Relaxed surfaces of Ba5NbSc2O9Br2 (P4mm)

Miller indices refer to the conventional cell with roughly a = 5.9 Å, c = 19.5 Å. A slab's termination, or an adsorbate's site, needn't be the most stable one. Unless it was free, the lattice is the bulk crystal's, which may come from another functional.

A (221) slab (50 Ba, 20 Br, 10 Nb, 90 O and 20 Sc atoms, net moment 7.5 μB), relaxed in r2SCAN+rVV10 with the first 71 atoms held:
190
Lattice="8.3577 0 0 4.1788 39.1133 0 0 0 26.1845" pbc="T T F"
Sc 8.358 6.299 11.305
Nb 4.179 6.45 11.321
O 2.084 6.552 11.332
O 6.274 6.552 11.332
O 4.179 26.109 11.327
O 8.358 26.108 11.338
Ba 6.268 27.831 11.517
Ba 10.447 27.831 11.517
Br 4.179 9.506 11.65
Br 8.358 9.575 11.657
Br 6.268 31.453 11.906
Br 10.447 31.453 11.906
Ba 4.179 13.279 12.055
Ba 8.358 13.253 12.052
O 2.083 14.955 12.235
O 6.274 14.955 12.235
O 4.179 34.512 12.229
O 8.358 34.511 12.241
Sc 6.268 34.83 12.269
Sc 10.447 34.83 12.269
Ba 8.358 17.001 12.455
Ba 4.179 17.052 12.46
O 6.268 36.775 12.478
O 10.447 36.775 12.478
O 4.179 19.611 12.735
O 8.358 19.672 12.742
Ba 2.089 0.271 12.759
Ba 6.268 0.271 12.759
O 8.358 2.152 12.885
O 4.179 2.136 13.035
Sc 4.179 21.68 12.958
O 6.344 21.7 12.96
Nb 8.358 21.654 12.955
O 10.371 21.7 12.96
Ba 2.089 4.157 13.176
Ba 6.268 4.157 13.176
O 8.358 23.675 13.172
O 4.179 23.766 13.182
O 4.179 6.328 13.415
O 8.358 6.33 13.404
Sc 8.358 25.633 13.382
Nb 4.179 25.783 13.399
O 6.274 25.886 13.41
O 10.442 25.886 13.41
Ba 2.089 8.051 13.595
Ba 6.268 8.051 13.595
Br 4.179 28.84 13.727
Br 8.358 28.908 13.734
Br 2.089 11.674 13.984
Br 6.268 11.674 13.984
Ba 4.179 32.612 14.132
Ba 8.358 32.586 14.13
O 4.179 14.731 14.319
O 8.358 14.732 14.306
Sc 2.089 15.05 14.347
Sc 6.268 15.05 14.347
O 6.274 34.288 14.313
O 10.441 34.288 14.313
Ba 8.358 36.334 14.532
Ba 4.179 36.385 14.538
O 2.089 16.995 14.556
O 6.268 16.995 14.556
Ba 6.268 19.604 14.836
Ba 10.447 19.604 14.836
O 4.179 38.944 14.813
O 8.358 39.005 14.819
O 2.165 1.921 15.037
Nb 4.179 1.874 15.032
O 6.193 1.921 15.037
Sc 8.358 1.9 15.035
O 8.358 21.485 14.962
Ba 8.358 14.107 7.814
O 1.91 15.808 8.136
O 6.448 15.808 8.136
O 8.358 34.993 8.149
Ba 4.179 17.059 8.18
O 4.179 35.004 8.159
Sc 6.275 35.45 8.313
Sc 10.44 35.45 8.313
Ba 8.358 17.609 8.513
Ba 2.171 0.694 8.726
Ba 6.187 0.694 8.726
O 4.179 20.116 8.812
O 8.358 2.623 8.947
O 4.179 2.717 8.889
O 6.148 22.113 8.912
O 10.567 22.113 8.912
O 6.273 37.268 8.876
O 10.443 37.268 8.876
O 8.358 20.049 8.976
Nb 4.179 21.995 9.021
Sc 8.358 21.987 8.953
O 4.179 24.094 9.144
O 8.358 24.12 9.094
Ba 2.132 4.516 9.201
Ba 6.226 4.516 9.201
Br 4.179 28.974 9.219
Ba 2.015 8.481 9.305
Ba 6.343 8.481 9.305
Sc 4.179 26.009 9.324
Nb 8.358 25.962 9.334
O 8.358 6.949 9.374
O 6.385 26.21 9.364
O 10.33 26.21 9.364
Br 8.358 29.234 9.412
O 4.179 7.02 9.49
Br 2.074 12.084 9.515
Br 6.283 12.084 9.515
Ba 4.179 33.025 9.895
Ba 8.358 33 9.893
O 6.269 34.578 10.133
O 10.446 34.578 10.133
O 8.358 15.046 10.16
O 4.179 15.436 10.2
Sc 2.085 15.518 10.177
Sc 6.272 15.518 10.177
Ba 4.179 36.846 10.488
Ba 8.358 36.849 10.509
O 4.179 0.302 10.609
O 1.915 17.436 10.575
O 6.443 17.436 10.575
O 8.358 0.339 10.653
Ba 6.264 19.962 10.72
Ba 10.451 19.962 10.72
Sc 4.179 2.336 10.875
Nb 8.358 2.313 10.868
O 2.04 2.377 10.913
O 6.318 2.377 10.913
O 4.179 21.948 10.898
O 8.358 21.972 10.996
O 8.358 4.36 11.098
O 4.179 4.504 11.146
Ba 6.251 23.892 11.078
Ba 10.464 23.892 11.078
O 4.179 21.523 15.047
O 8.358 4.032 15.216
Ba 6.253 23.493 15.242
Ba 10.462 23.493 15.242
O 4.179 3.914 15.277
Sc 4.179 5.899 15.523
O 2.087 6.036 15.485
O 6.271 6.036 15.485
Nb 8.358 5.978 15.463
O 4.179 25.679 15.522
O 8.358 25.798 15.502
Br 8.358 8.931 15.846
Br 4.179 8.982 15.847
Ba 6.29 27.516 15.913
Ba 10.425 27.516 15.913
O 6.239 36.477 16.211
O 10.477 36.477 16.211
Br 6.307 31.118 16.278
Br 10.408 31.118 16.278
O 8.358 34.269 16.296
Sc 6.334 34.557 16.337
Sc 10.382 34.557 16.337
Ba 4.179 12.847 16.42
Ba 8.358 12.909 16.43
O 2.115 14.631 16.39
O 6.242 14.631 16.39
Ba 4.179 16.579 16.42
Ba 8.358 16.648 16.432
O 8.358 19.163 16.538
O 4.179 33.948 16.551
O 4.179 19.275 16.662
Ba 6.192 38.933 16.782
Ba 10.523 38.933 16.782
Nb 4.179 21.198 16.896
O 4.179 1.72 16.988
Sc 8.358 21.115 16.956
O 6.149 21.225 17.032
O 10.566 21.225 17.032
O 8.358 1.787 17.058
Ba 2.046 3.676 17.144
Ba 6.312 3.676 17.144
O 4.179 23.205 17.22
O 8.358 23.23 17.168
O 8.358 6.107 17.383
Sc 4.179 25.134 17.44
Nb 8.358 25.098 17.403
O 6.375 25.294 17.422
O 10.341 25.294 17.422
O 4.179 6.06 17.535
Ba 2.132 7.55 17.93
Ba 6.226 7.55 17.93
Br 2.079 10.953 18.27
Br 6.279 10.953 18.27
Br 8.358 27.883 18.282
Ba 4.179 32.19 18.294
Br 4.179 27.865 18.363

A (221) slab (50 Ba, 20 Br, 10 Nb, 90 O and 20 Sc atoms, net moment 6.6 μB), relaxed in r2SCAN+rVV10 with the first 70 atoms held:
190
Lattice="8.3577 0 0 4.1788 39.1133 0 0 0 26.0416" pbc="T T F"
O 4.179 4.788 11.097
O 8.358 4.879 11.107
Ba 6.268 24.383 11.101
Ba 10.447 24.383 11.101
Sc 4.179 6.746 11.308
Nb 8.358 6.896 11.324
O 2.095 6.999 11.335
O 6.263 6.999 11.335
O 4.179 26.555 11.34
O 8.358 26.556 11.329
Ba 6.268 28.278 11.52
Ba 10.447 28.278 11.52
Br 4.179 10.021 11.66
Br 8.358 9.953 11.652
Br 6.268 31.9 11.909
Br 10.447 31.9 11.909
Ba 4.179 13.699 12.055
Ba 8.358 13.725 12.058
O 2.095 15.401 12.238
O 6.262 15.401 12.238
O 4.179 34.957 12.244
O 8.358 34.959 12.232
Sc 6.268 35.276 12.272
Sc 10.447 35.276 12.272
Ba 4.179 17.447 12.458
Ba 8.358 17.498 12.463
O 6.268 37.221 12.481
O 10.447 37.221 12.481
O 4.179 20.119 12.745
O 8.358 20.057 12.738
Ba 2.089 0.717 12.761
Ba 6.268 0.717 12.761
O 4.179 2.598 12.887
O 8.358 2.582 13.038
Nb 4.179 22.101 12.958
O 6.193 22.147 12.963
Sc 8.358 22.126 12.96
O 10.523 22.147 12.963
Ba 2.089 4.603 13.179
Ba 6.268 4.603 13.179
O 4.179 24.121 13.175
O 8.358 24.212 13.185
O 4.179 6.776 13.407
O 8.358 6.775 13.418
Sc 4.179 26.079 13.385
Nb 8.358 26.23 13.401
O 6.263 26.332 13.412
O 10.453 26.332 13.412
Ba 2.089 8.498 13.597
Ba 6.268 8.498 13.597
Br 8.358 29.286 13.73
Br 4.179 29.355 13.737
Br 2.089 12.12 13.987
Br 6.268 12.12 13.987
Ba 4.179 33.032 14.132
Ba 8.358 33.058 14.135
O 4.179 15.179 14.309
O 8.358 15.177 14.321
Sc 2.089 15.496 14.349
Sc 6.268 15.496 14.349
O 6.262 34.735 14.315
O 10.453 34.735 14.315
Ba 4.179 36.78 14.535
Ba 8.358 36.831 14.541
O 2.089 17.441 14.558
O 6.268 17.441 14.558
O 4.179 0.277 14.816
O 8.358 0.339 14.822
Ba 6.268 20.051 14.839
Ba 10.447 20.051 14.839
Ba 4.179 14.509 7.714
Ba 8.358 14.482 7.708
O 2.075 15.92 8.114
O 6.283 15.92 8.114
O 4.179 35.455 8.145
O 8.358 35.465 8.156
Sc 6.262 35.91 8.313
Sc 10.453 35.91 8.313
Ba 4.179 18.053 8.446
Ba 8.358 18.031 8.477
Ba 1.991 1.146 8.716
Ba 6.367 1.146 8.716
O 4.179 3.023 8.947
O 8.358 3.081 8.862
O 8.358 20.544 8.881
O 6.379 22.525 8.928
O 10.336 22.525 8.928
O 6.267 37.73 8.876
O 10.449 37.73 8.876
O 4.179 20.412 8.993
Sc 4.179 22.424 8.961
Nb 8.358 22.493 9.038
O 4.179 24.545 9.116
O 8.358 24.52 9.134
Ba 1.982 4.968 9.224
Ba 6.375 4.968 9.224
Br 8.358 29.347 9.178
O 8.358 7.263 9.305
Ba 2.122 8.821 9.262
Ba 6.236 8.821 9.262
Nb 4.179 26.408 9.332
Sc 8.358 26.468 9.33
Br 4.179 29.519 9.347
O 4.179 7.343 9.357
O 6.157 26.623 9.362
O 10.558 26.623 9.362
Br 2.089 12.626 9.571
Br 6.268 12.626 9.571
Ba 4.179 33.476 9.915
Ba 8.358 33.491 9.915
O 4.179 15.636 10.127
O 8.358 15.617 10.122
O 6.269 35.039 10.128
O 10.447 35.039 10.128
Sc 2.085 15.925 10.171
Sc 6.273 15.925 10.171
O 2.066 17.884 10.372
O 6.292 17.884 10.372
Ba 4.179 37.294 10.525
Ba 8.358 37.286 10.504
O 8.358 0.743 10.638
O 4.179 0.802 10.687
Ba 6.261 20.473 10.752
Ba 10.454 20.473 10.752
O 2.159 2.82 10.913
Nb 4.179 2.753 10.862
O 6.199 2.82 10.913
Sc 8.358 2.783 10.893
O 8.358 22.416 10.908
O 4.179 22.401 10.982
Sc 4.179 2.301 15.027
Nb 8.358 2.3 15.044
O 2.02 2.377 15.007
O 6.338 2.377 15.007
O 4.179 21.974 14.97
O 8.358 21.964 15.045
O 4.179 4.476 15.219
Ba 6.327 23.946 15.203
Ba 10.389 23.946 15.203
O 8.358 4.342 15.301
Sc 8.358 6.334 15.498
Nb 4.179 6.413 15.464
O 2.095 6.487 15.486
O 6.263 6.487 15.486
O 4.179 26.204 15.528
O 8.358 26.176 15.531
Br 4.179 9.399 15.856
Br 8.358 9.474 15.855
Ba 6.29 28.145 16.006
Ba 10.426 28.145 16.006
Br 6.277 31.594 16.226
Br 10.438 31.594 16.226
O 6.268 36.948 16.232
O 10.447 36.948 16.232
O 4.179 34.723 16.305
O 8.358 34.721 16.309
Sc 6.271 34.971 16.309
Sc 10.444 34.971 16.309
Ba 4.179 13.33 16.444
Ba 8.358 13.274 16.431
O 2.068 15.1 16.386
O 6.289 15.1 16.386
Ba 8.358 17.026 16.444
Ba 4.179 17.085 16.457
O 4.179 19.609 16.528
O 8.358 19.722 16.672
Ba 2.158 0.223 16.773
Ba 6.199 0.223 16.773
Sc 4.179 21.554 16.934
Nb 8.358 21.654 16.901
O 8.358 2.135 16.993
O 6.368 21.685 17.015
O 10.347 21.685 17.015
O 4.179 2.239 17.056
Ba 2.144 4.093 17.139
Ba 6.213 4.093 17.139
O 8.358 23.658 17.209
O 4.179 23.767 17.169
Nb 4.179 25.592 17.319
O 4.179 6.555 17.381
Sc 8.358 25.607 17.428
O 6.14 25.772 17.401
O 10.576 25.772 17.401
O 8.358 6.532 17.525
Ba 2.04 7.979 17.921
Ba 6.318 7.979 17.921
Br 2.101 11.465 18.278
Br 6.256 11.465 18.278
Br 4.179 28.04 18.518
Br 8.358 28.123 18.491

A (100) slab (20 Ba, 8 Br, 4 Nb, 36 O and 8 Sc atoms, net moment 1.4 μB), relaxed in r2SCAN+rVV10 with the first 32 atoms held:
76
Lattice="5.9098 0 0 0 19.4447 0 0 0 27.6195" pbc="T T F"
O 2.955 1.177 12.328
Ba 0 1.395 12.328
Sc 2.955 3.258 12.328
Ba 0 5.303 12.328
O 2.955 5.356 12.328
Nb 2.955 7.385 12.328
Ba 0 9.22 12.328
Br 2.955 10.459 12.328
Br 0 12.863 12.328
Ba 2.955 14.253 12.328
Sc 0 16.259 12.328
Ba 2.955 18.048 12.328
O 0 18.215 12.328
O 1.474 7.488 13.809
O 4.436 7.488 13.809
O 1.473 15.939 13.81
O 4.437 15.939 13.81
O 1.424 3.279 13.859
O 4.486 3.279 13.859
O 0 1.239 15.283
Ba 2.955 1.395 15.283
Nb 0 3.232 15.283
O 0 5.264 15.283
Ba 2.955 5.303 15.283
Sc 0 7.234 15.283
Ba 2.955 9.22 15.283
Br 0 10.528 15.283
Br 2.955 12.863 15.283
Ba 0 14.227 15.283
Sc 2.955 16.259 15.283
Ba 0 17.996 15.283
O 2.955 18.215 15.283
O 1.431 3.247 8.236
O 4.405 3.238 8.235
O 4.673 16.121 8.278
Br 2.878 12.951 9.099
Ba 2.869 9.434 9.221
Br 5.827 10.513 9.198
Ba 5.818 14.211 9.226
Nb 5.871 3.15 9.326
Ba 2.907 5.017 9.317
Ba 2.932 1.416 9.433
Ba 0.032 18.111 9.41
Sc 3.158 16.313 9.481
O 5.84 5.35 9.559
Sc 5.854 7.208 9.551
O 5.868 1.216 9.667
O 2.914 18.219 9.659
O 1.388 15.857 10.684
O 1.46 7.626 10.776
O 4.308 7.712 10.834
O 1.415 3.346 10.963
O 4.469 3.348 10.969
O 4.378 15.889 11
O 1.414 15.92 16.621
O 1.535 7.518 16.712
O 4.384 7.513 16.719
O 1.406 3.308 16.781
O 4.49 3.266 16.774
O 4.342 15.885 16.942
O 5.872 18.216 17.968
O 2.832 1.208 18.116
Ba 0.059 1.257 18.137
Sc 2.967 3.16 18.055
Sc 0.216 16.27 18.15
O 2.947 5.297 18.156
Ba 3.007 18.037 18.213
Ba 5.895 5.489 18.331
Nb 2.941 7.174 18.308
Br 2.933 10.518 18.367
Ba 2.88 14.163 18.37
Ba 5.892 9.285 18.488
Br 5.842 13.099 18.595
O 1.745 16.126 19.336
O 1.497 7.451 19.392
O 4.381 7.462 19.397

A (100) slab (20 Ba, 8 Br, 4 Nb, 36 O and 8 Sc atoms, net moment 4 μB), relaxed in r2SCAN+rVV10 with the first 32 atoms held:
76
Lattice="5.9098 0 0 0 19.4447 0 0 0 27.6195" pbc="T T F"
O 2.955 1.177 12.328
Ba 0 1.395 12.328
Sc 2.955 3.258 12.328
Ba 0 5.303 12.328
O 2.955 5.356 12.328
Nb 2.955 7.385 12.328
Ba 0 9.22 12.328
Br 2.955 10.459 12.328
Br 0 12.863 12.328
Ba 2.955 14.253 12.328
Sc 0 16.259 12.328
Ba 2.955 18.048 12.328
O 0 18.215 12.328
O 1.474 7.488 13.809
O 4.436 7.488 13.809
O 1.473 15.939 13.81
O 4.437 15.939 13.81
O 1.424 3.279 13.859
O 4.486 3.279 13.859
O 0 1.239 15.283
Ba 2.955 1.395 15.283
Nb 0 3.232 15.283
O 0 5.264 15.283
Ba 2.955 5.303 15.283
Sc 0 7.234 15.283
Ba 2.955 9.22 15.283
Br 0 10.528 15.283
Br 2.955 12.863 15.283
Ba 0 14.227 15.283
Sc 2.955 16.259 15.283
Ba 0 17.996 15.283
O 2.955 18.215 15.283
O 1.469 3.231 8.235
O 4.444 3.246 8.232
O 4.687 16.12 8.279
Br 2.901 12.948 9.102
Ba 2.941 9.432 9.221
Br 5.891 10.504 9.187
Ba 5.834 14.211 9.225
Nb 0 3.148 9.325
Ba 2.953 5.013 9.312
Ba 2.966 1.415 9.434
Ba 0.047 18.112 9.409
Sc 3.171 16.312 9.481
O 0.002 5.347 9.556
Sc 5.908 7.205 9.553
O 5.891 1.214 9.667
O 2.932 18.218 9.661
O 1.396 15.86 10.683
O 1.529 7.665 10.798
O 4.372 7.663 10.795
O 1.427 3.342 10.965
O 4.48 3.347 10.964
O 4.385 15.882 11
O 1.413 15.92 16.62
O 1.527 7.523 16.715
O 4.375 7.51 16.716
O 1.402 3.307 16.783
O 4.487 3.264 16.777
O 4.341 15.885 16.942
O 5.869 18.216 17.968
O 2.828 1.208 18.12
Ba 0.056 1.256 18.138
Sc 2.965 3.159 18.055
Sc 0.214 16.269 18.149
O 2.94 5.298 18.156
Ba 3.005 18.037 18.213
Ba 5.889 5.488 18.33
Nb 2.936 7.175 18.308
Br 2.93 10.52 18.366
Ba 2.878 14.163 18.37
Ba 5.889 9.286 18.487
Br 5.841 13.1 18.596
O 1.744 16.125 19.336
O 1.493 7.455 19.394
O 4.38 7.458 19.394

A (211) slab (40 Ba, 16 Br, 8 Nb, 72 O and 16 Sc atoms, net moment 8 μB), relaxed in r2SCAN+rVV10 with the first 57 atoms held:
152
Lattice="13.2146 0 0 -5.2858 19.6235 0 0 0 26.1678" pbc="T T F"
Br 6.607 9.794 11.213
O 4.619 4.274 11.295
O 11.231 4.275 11.302
Ba 3.964 18.953 11.302
O -2.643 19.108 11.281
Br 0 7.411 11.537
O 1.984 12.826 11.463
O 8.595 12.827 11.47
Nb -2.643 17.132 11.549
Ba 6.607 6.034 11.724
O -2.643 15.119 11.823
Ba 3.964 15.081 11.828
Sc 0 4.046 11.994
Sc -2.643 13.168 12.088
Ba 6.607 2.274 12.235
O -0.732 17.172 12.187
O 0 2.108 12.258
O 5.923 17.185 12.281
Ba 3.964 11.199 12.356
Br -2.643 9.903 12.532
O 1.984 4.452 12.6
O 8.595 4.453 12.608
Ba 7.929 19.131 12.611
O 1.321 19.347 12.582
Br 3.964 7.589 12.846
O -0.666 13.004 12.776
O 5.945 13.005 12.782
Sc 1.321 17.285 12.862
Ba 10.572 6.238 13.03
O 1.321 15.206 13.145
Ba 7.929 15.259 13.138
Sc 3.964 4.224 13.304
Nb 1.321 13.196 13.418
O -3.28 17.344 13.449
Ba 10.572 2.503 13.538
O 3.375 17.357 13.543
O 3.964 2.286 13.567
Ba 7.929 11.377 13.665
Br 1.321 10.15 13.832
O -0.666 4.63 13.914
O 5.945 4.631 13.921
Ba -1.321 19.309 13.921
O 5.286 19.464 13.9
O -3.302 13.182 14.081
O 3.309 13.183 14.088
Br 7.929 7.767 14.156
Nb 5.286 17.488 14.168
Ba 1.321 6.39 14.343
Ba -1.321 15.437 14.447
O 5.286 15.475 14.442
Sc 7.929 4.402 14.613
Sc 5.286 13.524 14.707
O 7.196 17.528 14.805
O 7.929 2.464 14.877
Ba 1.321 2.63 14.854
O 0.637 17.541 14.9
Ba -1.321 11.555 14.975
O -1.835 14.266 7.918
Ba 5.272 14.964 8.081
Br -1.17 9.551 8.235
Sc 1.513 3.335 8.301
Ba 5.349 10.623 8.326
Nb -1.214 12.648 8.317
Ba 8.048 1.874 8.527
O 7.397 16.471 8.462
O 0.856 16.756 8.46
Br 5.38 6.727 8.658
O 1.192 1.517 8.78
O 10.026 3.556 8.817
O 3.31 3.851 8.792
Ba -4.148 18.57 8.758
Ba 11.65 5.476 8.887
O 0.643 12.496 8.929
Nb 2.571 16.98 9.031
O 2.66 18.886 8.956
O 7.218 12.167 9.097
O 2.765 14.785 9.283
Ba 9.195 14.827 9.291
Sc 5.242 3.713 9.512
Sc 2.595 12.895 9.481
Ba 9.342 10.681 9.614
Br 2.706 9.617 9.668
O 4.597 16.832 9.693
O -2.142 16.901 9.717
O 5.404 1.775 9.751
Ba 11.899 1.886 9.757
O 0.596 4.172 9.873
O 7.238 3.935 9.964
Ba -0.041 18.824 9.975
Br 9.218 7.174 10.064
O 4.632 12.56 10.065
O -2.022 12.445 10.16
Sc 6.587 17.048 10.21
O 6.809 19.039 10.161
Ba 2.662 5.956 10.31
Ba -0.015 15.066 10.336
O 6.532 14.763 10.595
Sc 9.228 3.868 10.677
Nb 6.61 12.886 10.78
O 9.178 1.901 11.035
Ba 2.673 2.074 11.038
Ba 0.031 10.844 10.963
O 2.047 16.921 10.958
O 8.64 16.965 11.039
O 1.42 0.102 15.126
Ba 2.637 19.582 15.058
O 3.214 4.793 15.166
O 9.937 4.813 15.163
Br 5.282 10.304 15.211
O 0.657 13.297 15.295
O 7.409 13.291 15.301
Sc -3.935 17.727 15.5
Br -1.355 8.007 15.585
O -4.038 15.545 15.601
Sc 11.879 4.589 15.945
Ba 2.756 15.416 15.92
O 11.728 2.633 16.033
Ba 5.305 6.555 16.128
Nb 9.281 13.758 16.078
O -1.871 17.724 16.125
O 4.678 17.634 16.163
Ba 5.322 2.916 16.317
Ba 11.945 0.126 16.449
O 7.444 4.918 16.532
O -2.069 13.608 16.48
Br 9.28 10.689 16.576
O 4.801 13.412 16.631
O 0.62 5.118 16.682
Ba 2.703 11.76 16.653
Nb 0.066 17.731 16.651
O 5.126 0.007 16.873
O 2.675 2.543 17.039
Ba 9.089 6.801 17.005
Sc 2.632 4.509 17.074
Br 2.48 8.107 17.116
O -0.107 15.856 17.072
Ba 6.879 15.993 17.118
Ba 9.347 3.11 17.324
Sc 0.007 13.854 17.275
O 1.934 17.798 17.338
O -4.745 18.059 17.294
O 9.356 0.531 17.408
Ba 2.558 0.154 17.68
O 4.385 4.867 17.696
O 11.073 5.341 17.716
Ba 6.615 12.008 17.677
O 1.814 13.796 17.707
O 8.419 13.83 17.716
Sc 3.772 18.344 17.811
Br -0.242 11.165 18.108
Ba -0.248 6.759 18.298
Br 6.692 8.635 18.457

A (112) slab (30 Ba, 12 Br, 6 Nb, 54 O and 12 Sc atoms, net moment 4 μB), relaxed in r2SCAN+rVV10 with the first 42 atoms held:
114
Lattice="8.3577 0 0 0 21.1648 0 0 0 27.3176" pbc="T T F"
Ba 2.089 2.397 11.739
Ba 6.268 2.397 11.739
Br 0 7.959 11.856
Br 4.179 8.022 11.883
O 4.179 18.946 12.029
O 0 13.821 12.094
O 4.179 13.816 12.106
O 0 19.002 12.054
Sc 2.089 14.113 12.226
Sc 6.268 14.113 12.226
O 0 4.402 12.607
O 4.179 4.406 12.597
Nb 0 20.834 12.841
O 2.014 20.877 12.859
Sc 4.179 20.858 12.851
O 6.344 20.877 12.859
O 2.089 15.91 12.999
O 6.268 15.91 12.999
Ba 2.089 5.996 13.286
Ba 6.268 5.996 13.286
Ba 4.179 11.421 13.343
Ba 0 11.445 13.354
O 0 1.536 13.643
O 4.179 1.621 13.68
O 2.095 12.994 14.02
O 6.262 12.994 14.02
Ba 2.089 18.321 14.035
Ba 6.268 18.321 14.035
Sc 0 3.345 14.421
Nb 4.179 3.484 14.481
O 2.084 3.579 14.522
O 6.274 3.579 14.522
Br 2.089 9.343 14.725
Br 6.268 9.343 14.725
O 0 20.081 14.71
Ba 4.179 14.884 14.832
O 4.179 20.022 14.848
Ba 0 14.931 14.852
Ba 2.089 0.747 15.578
Ba 6.268 0.747 15.578
Br 4.179 6.309 15.695
Br 0 6.372 15.722
Br 4.207 9.949 7.773
Br 8.297 9.858 7.764
Ba 2.27 4.215 8.2
O 0 15.335 8.284
O 4.178 15.343 8.277
O 4.129 20.74 8.487
Sc 2.091 15.714 8.58
Sc 6.266 15.714 8.575
O 0.007 20.549 8.652
O 2.213 1.651 8.895
O 0.147 6.144 9.029
O 3.949 6.198 8.957
Sc 8.327 1.165 9.118
O 6.147 1.425 9.141
Ba 6.198 7.681 9.088
Nb 4.207 1.241 9.199
Ba 2.117 8.014 9.303
Ba 4.185 13.004 9.419
Ba 8.35 12.987 9.399
O 2.076 17.275 9.642
O 6.281 17.273 9.636
O 4.135 3.32 9.732
O 0.044 3.368 9.784
Ba 2.066 19.766 9.987
Ba 6.285 19.761 9.976
O 2.083 14.404 10.106
O 6.275 14.408 10.106
Nb 8.344 5.037 10.532
Sc 4.262 5.084 10.564
O 6.395 5.362 10.747
O 1.971 5.169 10.783
Br 2.081 10.99 10.906
Br 6.275 10.954 10.9
O 4.105 0.718 10.983
O 0.022 0.677 11.089
Ba 8.357 16.53 11.073
Ba 4.179 16.585 11.097
O 8.357 17.272 15.807
O 4.107 17.373 15.83
O 4.185 12.135 15.957
O 8.355 12.12 15.967
Sc 2.09 12.377 16.038
Sc 6.273 12.421 16.051
O 4.164 2.85 16.445
O 6.177 19.176 16.641
O 2.135 19.29 16.621
O 0.032 3.307 16.692
Sc 8.352 19.133 16.705
Nb 4.214 19.176 16.697
O 2.101 14.186 16.854
O 6.26 14.232 16.898
Ba 4.182 9.616 17.342
Ba 8.356 9.556 17.311
Ba 6.234 4.556 17.443
Ba 2.152 4.513 17.486
O 4.071 21.075 17.485
Ba 2.074 16.695 17.718
O 0.041 21.051 17.734
Nb 8.331 1.776 17.917
O 2.095 11.369 17.852
O 6.264 11.39 17.859
O 6.35 1.973 18.028
Sc 4.233 1.777 18.091
O 1.991 1.861 18.134
Ba 6.383 16.924 18.103
O 4.025 18.354 18.418
Ba 0 12.964 18.498
Ba 4.195 13.048 18.475
O 0.226 18.246 18.499
Br 2.101 7.577 18.802
Br 6.259 7.59 18.817
Ba 1.985 20.125 19.162

A (112) slab (30 Ba, 12 Br, 6 Nb, 54 O and 12 Sc atoms, net moment 4.2 μB), relaxed in r2SCAN+rVV10 with the first 66 atoms held:
114
Lattice="8.3577 0 0 0 21.1648 0 0 0 30.9453" pbc="T T F"
O 0 2.756 12.242
O 4.179 2.752 12.252
Sc 0 19.208 12.496
O 2.165 19.227 12.504
Nb 4.179 19.184 12.486
O 6.193 19.227 12.504
O 2.089 14.26 12.644
O 6.268 14.26 12.644
Ba 2.089 4.346 12.931
Ba 6.268 4.346 12.931
Ba 0 9.77 12.988
Ba 4.179 9.794 12.999
O 0 21.135 13.325
O 4.179 21.051 13.288
O 2.083 11.343 13.664
O 6.274 11.343 13.664
Ba 2.089 16.671 13.68
Ba 6.268 16.671 13.68
Sc 4.179 1.695 14.066
Nb 0 1.834 14.126
O 2.095 1.929 14.166
O 6.263 1.929 14.166
Br 2.089 7.693 14.369
Br 6.268 7.693 14.369
O 4.179 18.431 14.354
Ba 0 13.234 14.477
Ba 4.179 13.281 14.497
O 0 18.372 14.493
Ba 2.089 20.261 15.223
Ba 6.268 20.261 15.223
Br 0 4.658 15.34
Br 4.179 4.722 15.367
O 4.179 15.645 15.513
O 0 15.702 15.538
O 0 10.521 15.578
O 4.179 10.516 15.59
Sc 2.089 10.812 15.71
Sc 6.268 10.812 15.71
O 0 1.102 16.091
O 4.179 1.106 16.081
Nb 0 17.534 16.325
O 2.014 17.576 16.343
Sc 4.179 17.557 16.335
O 6.344 17.576 16.343
O 2.089 12.609 16.483
O 6.268 12.609 16.483
Ba 2.089 2.695 16.77
Ba 6.268 2.695 16.77
Ba 0 8.144 16.838
Ba 4.179 8.12 16.828
O 0 19.401 17.127
O 4.179 19.485 17.164
O 2.095 9.693 17.504
O 6.262 9.693 17.504
Ba 2.089 15.021 17.519
Ba 6.268 15.021 17.519
Sc 0 0.045 17.905
Nb 4.179 0.184 17.965
O 2.084 0.279 18.006
O 6.274 0.279 18.006
Br 2.089 6.042 18.209
Br 6.268 6.042 18.209
O 0 16.781 18.194
Ba 0 11.631 18.336
Ba 4.179 11.583 18.316
O 4.179 16.721 18.333
O 0 13.969 8.016
O 4.179 13.972 8.025
Sc 2.086 14.323 8.276
Sc 6.271 14.323 8.276
Ba 0 11.584 9.072
Ba 4.179 11.58 9.063
O 2.092 15.884 9.356
O 6.266 15.884 9.356
O 2.091 12.955 9.773
O 6.267 12.955 9.773
Ba 2.002 18.35 9.953
Ba 6.356 18.35 9.953
Br 2.093 9.382 10.429
Br 6.265 9.382 10.429
O 0 20.071 10.626
O 4.179 19.98 10.699
Ba 0 14.964 10.787
Ba 4.179 14.96 10.769
Ba 2.01 0.687 11.563
Ba 6.348 0.687 11.563
O 0 12.15 11.711
O 4.179 12.156 11.699
O 0 17.33 11.672
O 4.179 17.363 11.745
Sc 2.091 12.449 11.877
Sc 6.266 12.449 11.877
O 0 14.033 18.989
Ba 2.098 18.558 19.071
Ba 6.26 18.558 19.071
O 4.179 14.068 19.193
Br 4.179 2.805 19.251
Br 0 2.859 19.271
O 4.179 20.481 19.941
Sc 0 15.778 19.986
Nb 4.179 15.854 19.991
O 0 20.583 19.963
O 2.198 15.838 20.084
O 6.159 15.838 20.084
O 0 17.693 20.831
Ba 2.076 0.956 20.881
Ba 6.282 0.956 20.881
O 4.179 17.616 20.932
Nb 0 19.409 21.604
Sc 4.179 19.429 21.651
O 1.98 19.572 21.661
O 6.378 19.572 21.661
Br 0 0.626 23.239
Br 4.179 0.455 23.305
